Relaxed structures: Pnma SrY2O4(001) on Fm-3m SrF2(111)

2 cells of SrY2O4(001) on 5 of SrF2(111), with [010] along [1-21]; the film is strained by +3.9% and +1.8% in the plane and −1.9% along its normal. The learned potential PET-MAD placed the film on the substrate, for up to three pairs of terminations. DFT then relaxed up to 6 Å on each side of the interface, with the rest of the substrate held and the rest of the film rigid, and the same atoms of each slab alone.

The interface (60 F, 64 O, 46 Sr and 32 Y atoms), relaxed in r2SCAN+rVV10:
202
Lattice="0 7.0715 0 -10.2068 -3.5358 0 0 0 56" pbc="T T F"
F -10.202 -3.534 7
F -8.161 0.002 7
F -4.078 0.002 7
F -6.12 3.538 7
F -2.037 3.538 7
Sr -8.164 -2.358 7.815
Sr -10.205 1.178 7.815
Sr -6.122 1.178 7.815
Sr -2.039 1.178 7.815
Sr -4.081 4.714 7.815
F -10.203 -1.179 8.654
F -6.12 -1.179 8.654
F -8.162 2.357 8.654
F -4.079 2.357 8.654
F -2.038 5.893 8.654
F -8.164 -2.356 10.292
F -10.205 1.18 10.292
F -6.123 1.18 10.292
F -2.04 1.18 10.292
F -4.081 4.716 10.292
Sr -6.126 -1.178 11.132
Sr -8.168 2.357 11.132
Sr -4.085 2.357 11.132
Sr -0.002 2.357 11.132
Sr -2.043 5.893 11.132
F -8.165 0 11.968
F -4.083 0 11.968
F 0 0 11.968
F -6.124 3.536 11.968
F -2.041 3.536 11.968
F -6.124 -1.179 13.635
F -8.165 2.357 13.635
F -4.083 2.357 13.635
F 0 2.357 13.635
F -2.041 5.893 13.635
Sr -8.165 0 14.468
Sr -4.083 0 14.468
Sr 0 0 14.468
Sr -6.124 3.536 14.468
Sr -2.041 3.536 14.468
F -8.165 -2.357 15.302
F -6.124 1.179 15.302
F -2.041 1.179 15.302
F -4.083 4.714 15.302
F 0 4.714 15.302
F -8.165 0 16.968
F -4.083 0 16.968
F 0 0 16.968
F -6.124 3.536 16.968
F -2.041 3.536 16.968
Sr -8.165 -2.357 17.802
Sr -6.124 1.179 17.802
Sr -2.041 1.179 17.802
Sr -4.083 4.714 17.802
Sr 0 4.714 17.802
F -6.124 -1.179 18.635
F -8.165 2.357 18.635
F -4.083 2.357 18.635
F 0 2.357 18.635
F -2.041 5.893 18.635
F -8.165 -2.357 20.302
F -6.124 1.179 20.302
F -2.041 1.179 20.302
F -4.083 4.714 20.302
F 0 4.714 20.302
Sr -10.19 -1.156 21.052
Sr -2.059 5.892 21.103
Sr -6.154 -1.211 21.189
Sr -4.09 2.334 21.18
Sr -8.133 2.37 21.17
F -0.022 0.009 21.931
F -2.027 3.55 21.948
F -4.141 -0.062 22.001
F -8.141 0.052 21.982
F -6.076 3.497 22.062
F -10.152 -1.155 23.424
F -2.057 5.925 23.574
F -3.837 2.23 23.685
F -8.264 2.548 23.698
F -6.272 -1.386 23.778
Sr -0.071 0.134 24.348
Sr -1.915 3.488 24.395
Sr -4.185 -0.192 24.472
Sr -8.264 0.154 24.552
F -6.1 1.128 24.745
Sr -6.053 3.457 24.747
F -0.228 5.037 25.354
F -3.79 4.528 25.485
F -2.388 0.724 25.872
F -0.153 2.328 25.893
O -7.812 4.175 26.576
O -8.036 0.646 26.876
O -5.033 2.549 27.432
O -5.016 -0.922 27.478
Sr -0.296 0.752 27.701
Sr -0.19 4.213 27.65
Y -7.213 -1.117 27.886
Y -3.719 0.816 27.898
Y -7.236 2.424 27.91
Y -3.794 4.344 27.917
O -2.153 2.597 28.222
O -2.122 6.02 28.222
O -9.254 -1.104 29.042
O -9.255 2.514 29.025
O -6.738 0.736 29.523
O -6.738 4.261 29.476
O -3.601 0.768 30.078
O -3.65 4.302 30.113
Y -2.088 2.533 30.496
Y -2.078 6.046 30.487
Y -8.729 -2.809 30.572
Y -8.725 0.724 30.568
Sr -5.441 -1.007 30.878
Sr -5.445 2.52 30.885
O -0.743 0.745 31.177
O -0.738 4.279 31.188
O -8.169 -1.034 31.763
O -8.172 2.49 31.763
O -3.021 -1.033 32.515
O -3.021 2.502 32.515
O -5.812 0.745 33.011
O -5.812 4.281 33.011
Sr -0.322 2.502 33.309
Sr -0.322 6.037 33.309
Y -7.164 -1.032 33.723
Y -3.632 0.739 33.718
Y -7.164 2.504 33.723
Y -3.632 4.274 33.718
O -8.713 -2.792 34.107
O -8.713 0.744 34.107
O -1.587 0.732 34.79
O -1.587 4.267 34.79
O -4.138 -1.022 35.266
O -4.138 2.514 35.266
O -7.221 -1.032 35.95
O -7.221 2.503 35.95
Y -8.768 -2.792 36.334
Y -8.768 0.744 36.334
Y -2.094 2.507 36.339
Y -2.094 6.043 36.339
Sr -5.402 0.745 36.748
Sr -5.402 4.28 36.748
O -10.123 -1.035 37.05
O -10.123 2.501 37.05
O -2.713 0.745 37.538
O -2.713 4.28 37.538
O -7.813 0.745 38.346
O -7.813 4.281 38.346
O -5.02 -1.035 38.837
O -5.02 2.5 38.837
Sr -0.299 0.749 39.139
Sr -0.299 4.284 39.139
Y -7.197 -1.029 39.546
Y -7.197 2.507 39.546
Y -3.666 0.74 39.553
Y -3.666 4.276 39.553
O -2.119 2.502 39.935
O -2.119 6.038 39.935
O -9.244 -1.019 40.62
O -9.244 2.517 40.62
O -6.691 0.733 41.096
O -6.691 4.269 41.096
O -3.61 0.743 41.78
O -3.61 4.279 41.78
Y -8.736 -2.798 42.168
Y -8.736 0.738 42.168
Y -2.061 2.501 42.163
Y -2.061 6.037 42.163
Sr -5.427 -1.033 42.577
Sr -5.427 2.503 42.577
O -0.708 0.744 42.877
O -0.708 4.28 42.877
O -8.123 -1.035 43.37
O -8.123 2.501 43.37
O -3.021 -1.033 44.174
O -3.021 2.502 44.174
O -5.875 0.734 44.646
O -5.875 4.27 44.646
Sr -0.42 2.505 45.065
Sr -0.42 6.041 45.065
Y -3.646 0.734 45.335
Y -3.646 4.27 45.335
Y -7.165 -1.034 45.387
Y -7.165 2.501 45.387
O -8.71 -2.802 45.772
O -8.71 0.734 45.772
O -1.682 0.735 46.38
O -1.682 4.271 46.38
O -4.312 -1.034 46.805
O -4.312 2.501 46.805
O -7.276 -1.035 47.789
O -7.276 2.501 47.789
Y -8.97 -2.802 47.885
Y -8.97 0.734 47.885
Y -2.238 2.502 48.071
Y -2.238 6.038 48.071
O -10.191 -1.034 48.245
Sr -5.359 0.732 48.221
O -10.191 2.502 48.245
Sr -5.359 4.268 48.221
O -3.131 0.734 48.981
O -3.131 4.27 48.981

The strained slab of Pnma SrY2O4(001) alone (64 O, 16 Sr and 32 Y atoms), relaxed in r2SCAN+rVV10:
112
Lattice="0 7.0715 0 -10.2068 -3.5358 0 0 0 35.84" pbc="T T F"
O -8.223 -2.817 6.902
O -8.223 0.719 6.902
O -5.091 -1.049 7.614
O -5.091 2.486 7.615
Sr -0.241 0.718 7.669
Sr -0.241 4.254 7.668
Y -7.34 -1.05 7.824
Y -7.34 2.486 7.824
Y -3.869 0.719 7.963
Y -3.869 4.254 7.963
O -2.18 2.486 8.066
O -2.18 6.022 8.067
O -9.394 -1.049 9.061
O -9.394 2.487 9.061
O -6.795 0.719 9.505
O -6.796 4.256 9.505
O -3.626 0.718 10.075
O -3.626 4.254 10.075
Y -2.082 2.486 10.462
Y -2.082 6.022 10.462
Y -8.759 -2.816 10.551
Y -8.759 0.72 10.551
Sr -5.508 -1.048 10.819
Sr -5.508 2.488 10.819
O -0.788 0.718 11.166
O -0.788 4.254 11.166
O -8.207 -1.048 11.741
O -8.207 2.488 11.741
O -3.024 2.483 12.473
O -3.024 6.019 12.473
O -5.815 0.726 12.969
O -5.815 4.262 12.969
Sr -0.326 2.483 13.267
Sr -0.326 6.018 13.267
Y -7.167 -1.051 13.681
Y -3.636 0.719 13.676
Y -7.167 2.484 13.681
Y -3.636 4.255 13.676
O -8.716 -2.811 14.066
O -8.716 0.725 14.066
O -1.59 0.712 14.748
O -1.59 4.248 14.748
O -4.141 -1.041 15.224
O -4.141 2.494 15.224
O -7.224 -1.052 15.909
O -7.224 2.484 15.909
Y -8.771 -2.811 16.292
Y -8.771 0.724 16.292
Y -2.097 2.488 16.297
Y -2.097 6.024 16.297
Sr -5.405 0.725 16.707
Sr -5.405 4.261 16.707
O -10.126 -1.054 17.008
O -10.126 2.482 17.008
O -2.716 0.726 17.496
O -2.716 4.261 17.496
O -7.816 0.726 18.304
O -7.816 4.261 18.304
O -5.023 -1.054 18.795
O -5.023 2.481 18.795
Sr -0.302 0.729 19.097
Sr -0.302 4.265 19.097
Y -7.2 -1.048 19.504
Y -3.669 0.721 19.511
Y -7.2 2.488 19.504
Y -3.669 4.257 19.511
O -2.122 2.483 19.893
O -2.122 6.019 19.893
O -9.248 -1.038 20.578
O -9.248 2.497 20.578
O -6.694 0.714 21.054
O -6.694 4.249 21.054
O -3.613 0.724 21.738
O -3.613 4.26 21.738
Y -8.739 -2.817 22.126
Y -8.739 0.719 22.126
Y -2.064 2.482 22.121
Y -2.064 6.018 22.121
Sr -5.43 -1.052 22.535
Sr -5.43 2.484 22.535
O -0.711 0.725 22.835
O -0.711 4.261 22.835
O -8.126 -1.054 23.328
O -8.126 2.482 23.328
O -3.024 2.483 24.132
O -3.024 6.019 24.132
O -5.878 0.715 24.604
O -5.878 4.25 24.604
Sr -0.423 2.486 25.023
Sr -0.423 6.021 25.023
Y -7.168 -1.054 25.345
Y -3.649 0.715 25.293
Y -7.168 2.482 25.345
Y -3.649 4.251 25.293
O -8.713 -2.821 25.73
O -8.713 0.715 25.73
O -1.686 0.716 26.338
O -1.686 4.251 26.338
O -4.315 -1.054 26.763
O -4.315 2.482 26.763
O -7.279 -1.054 27.747
O -7.279 2.482 27.747
Y -8.973 -2.821 27.843
Y -8.973 0.715 27.843
Y -2.241 2.483 28.029
Y -2.241 6.019 28.029
O -10.194 -1.053 28.203
Sr -5.362 0.713 28.179
O -10.194 2.482 28.203
Sr -5.362 4.249 28.179
O -3.134 0.715 28.94
O -3.134 4.25 28.94
